Relaxed surfaces of HfSn2 (P6222)

Miller indices refer to the conventional cell with roughly a = 5.5 Å, c = 7.6 Å. A slab's termination, or an adsorbate's site, needn't be the most stable one. Unless it was free, the lattice is the bulk crystal's, which may come from another functional.

A (11-21) slab (12 Hf and 24 Sn atoms), relaxed in r2SCAN:
36
Lattice="9.4139 0 0 4.5857 8.2215 0 0 0 23.6406" pbc="T T F"
Sn 7.399 5.396 7.37
Sn 5.67 8.103 7.525
Sn 3.983 5.671 7.718
Sn 6.879 0.552 7.824
Hf 9.05 2.592 7.828
Hf 5.571 3.187 8.045
Sn 2.679 2.345 8.197
Sn 10.316 5.136 8.269
Hf 8.718 7.836 8.485
Sn 9.072 0.674 10.123
Hf 5.918 6.261 10.115
Sn 7.491 3.575 10.164
Hf 11.592 6.795 10.288
Sn 3.781 4.146 10.389
Sn 5.508 1.318 10.526
Hf 10.367 3.289 10.837
Sn 2.594 0.658 10.945
Sn 8.785 6.094 10.988
Sn 5.766 4.321 12.653
Sn 4.115 7.08 12.695
Hf 7.444 1.573 12.804
Sn 11.533 4.856 13.115
Sn 9.904 7.742 13.252
Hf 3.786 2.21 13.353
Sn 0.945 1.43 13.518
Sn 8.595 4.224 13.477
Hf 7.016 6.905 13.525
Hf 4.277 5.228 15.155
Sn 5.856 2.517 15.371
Sn 12.013 7.827 15.444
Hf 9.869 5.711 15.595
Hf 8.695 2.383 15.813
Sn 2.12 3.286 15.816
Sn 3.888 0.087 15.922
Sn 5.528 8.02 16.115
Sn 7.05 5.191 16.271

A (10-10) slab (9 Hf and 18 Sn atoms), relaxed in r2SCAN with the first 9 atoms held:
27
Lattice="5.5047 0 0 0 7.6368 0 0 0 28.5041" pbc="T T F"
Hf 0 5.091 12.267
Sn 4.134 0 13.065
Sn 1.371 2.546 13.065
Sn 2.752 5.091 13.862
Hf 1.376 0 14.651
Hf 4.129 2.546 14.651
Sn 0 5.091 15.439
Sn 4.123 0 16.237
Sn 1.381 2.546 16.237
Hf 2.752 5.091 7.965
Sn 1.646 0.114 8.167
Sn 3.859 2.432 8.167
Sn 0 5.091 8.969
Hf 1.301 2.588 9.848
Hf 4.204 7.594 9.848
Sn 2.752 5.091 10.841
Sn 1.364 0.01 11.381
Sn 4.141 2.536 11.381
Hf 2.752 5.091 17.072
Sn 1.324 0 17.836
Sn 4.18 2.546 17.836
Sn 0 5.091 18.753
Hf 1.595 2.571 19.337
Hf 3.91 7.612 19.337
Sn 2.752 5.091 20.265
Sn 0.995 0.011 20.88
Sn 4.51 2.535 20.88

A (0001) slab (6 Hf and 12 Sn atoms), relaxed in r2SCAN:
18
Lattice="5.5047 0 0 -2.7523 4.7672 0 0 0 27.728" pbc="T T F"
Sn 0.061 1.646 7.365
Sn 2.691 3.121 7.365
Hf 2.752 0 7.636
Sn 4.15 0.81 10.02
Sn -1.398 3.957 10.02
Hf 1.376 2.384 10.055
Sn 1.393 0.791 12.589
Hf -1.376 2.384 12.573
Sn 1.36 3.976 12.589
Sn -0.011 1.602 15.139
Sn 2.763 3.166 15.139
Hf 2.752 0 15.155
Sn 4.126 0.768 17.708
Hf 1.376 2.384 17.673
Sn -1.374 3.999 17.708
Hf -1.376 2.384 20.092
Sn 1.395 0.876 20.363
Sn 1.358 3.891 20.363

A (10-11) slab (9 Hf and 18 Sn atoms), relaxed in r2SCAN:
27
Lattice="5.5047 0 0 2.7523 9.0026 0 0 0 27.1269" pbc="T T F"
Sn 4.139 7.618 7.603
Sn 5.544 4.92 8.115
Sn 3.903 1.679 8.78
Hf 6.951 7.762 8.936
Hf 2.784 4.416 9.482
Hf 1.309 0.838 10.181
Sn 4.211 6.86 10.335
Sn 5.52 3.434 10.751
Sn 4.149 0.091 11.534
Sn 6.887 6.065 11.557
Sn 2.741 2.643 12.142
Hf 4.149 5.19 12.86
Sn 4.148 8.256 12.924
Hf 5.477 1.794 13.564
Sn 1.395 4.336 14.203
Hf 6.902 7.402 14.266
Sn 2.743 0.945 14.986
Sn 4.147 3.499 15.592
Sn 4.135 6.527 15.571
Sn 5.52 0.155 16.376
Sn 6.964 5.731 16.791
Hf 1.306 2.751 16.944
Hf 5.538 8.175 17.646
Hf 4.204 4.827 18.192
Sn 3.898 1.911 18.348
Sn 2.794 7.672 19.012
Sn 6.897 4.974 19.523

A (11-20) slab (24 Hf and 48 Sn atoms), relaxed in r2SCAN:
72
Lattice="7.6368 0 0 0 19.0688 0 0 0 26.0094" pbc="T T F"
Sn 7.574 2.908 7.603
Sn 0.063 16.161 7.603
Hf 0 0 7.81
Sn 5.025 0.845 8.657
Sn 2.254 5.725 8.713
Sn 5.383 13.344 8.713
Sn 2.612 18.224 8.657
Sn 2.394 8.953 8.761
Sn 5.243 10.116 8.761
Sn 4.901 4.034 8.855
Sn 2.736 15.035 8.855
Hf 2.485 2.331 9.1
Hf 4.765 7.123 9.126
Hf 2.872 11.946 9.126
Hf 5.152 16.738 9.1
Sn 7.589 7.688 9.91
Sn 0.048 11.381 9.91
Hf 7.507 4.651 10.152
Hf 0.13 14.418 10.152
Sn 7.523 1.588 10.341
Sn 0.114 17.48 10.341
Hf 4.989 2.389 11.6
Sn 2.416 4.018 11.603
Hf 2.55 7.18 11.556
Sn 5.084 8.748 11.603
Sn 2.553 10.321 11.603
Hf 5.087 11.888 11.556
Sn 5.221 15.051 11.603
Hf 2.648 16.679 11.6
Sn 2.491 0.766 11.681
Sn 5.006 5.498 11.658
Sn 2.631 13.571 11.658
Sn 5.146 18.303 11.681
Hf 0 9.534 12.744
Sn 7.577 6.406 12.871
Sn 0.06 12.663 12.871
Sn 7.577 3.128 13.139
Sn 0.06 15.94 13.139
Hf 0 0 13.265
Sn 2.491 8.769 14.329
Sn 5.146 10.3 14.329
Sn 5.084 0.787 14.407
Sn 5.006 4.036 14.352
Sn 2.416 5.517 14.406
Hf 4.989 7.145 14.409
Hf 2.648 11.924 14.409
Sn 5.221 13.552 14.406
Sn 2.631 15.033 14.352
Sn 2.553 18.282 14.407
Hf 2.55 2.354 14.454
Hf 5.087 16.715 14.454
Sn 7.523 7.946 15.669
Sn 0.114 11.123 15.669
Hf 7.507 4.884 15.857
Hf 0.13 14.185 15.857
Sn 7.589 1.846 16.099
Sn 0.048 17.223 16.099
Hf 4.765 2.412 16.884
Hf 2.485 7.204 16.91
Hf 5.152 11.865 16.91
Hf 2.872 16.657 16.884
Sn 2.394 0.582 17.249
Sn 4.901 5.501 17.155
Sn 2.736 13.568 17.155
Sn 5.243 18.487 17.249
Sn 2.254 3.809 17.296
Sn 5.383 15.259 17.296
Sn 5.025 8.689 17.352
Sn 2.612 10.38 17.352
Hf 0 9.534 18.199
Sn 7.574 6.626 18.407
Sn 0.063 12.442 18.407
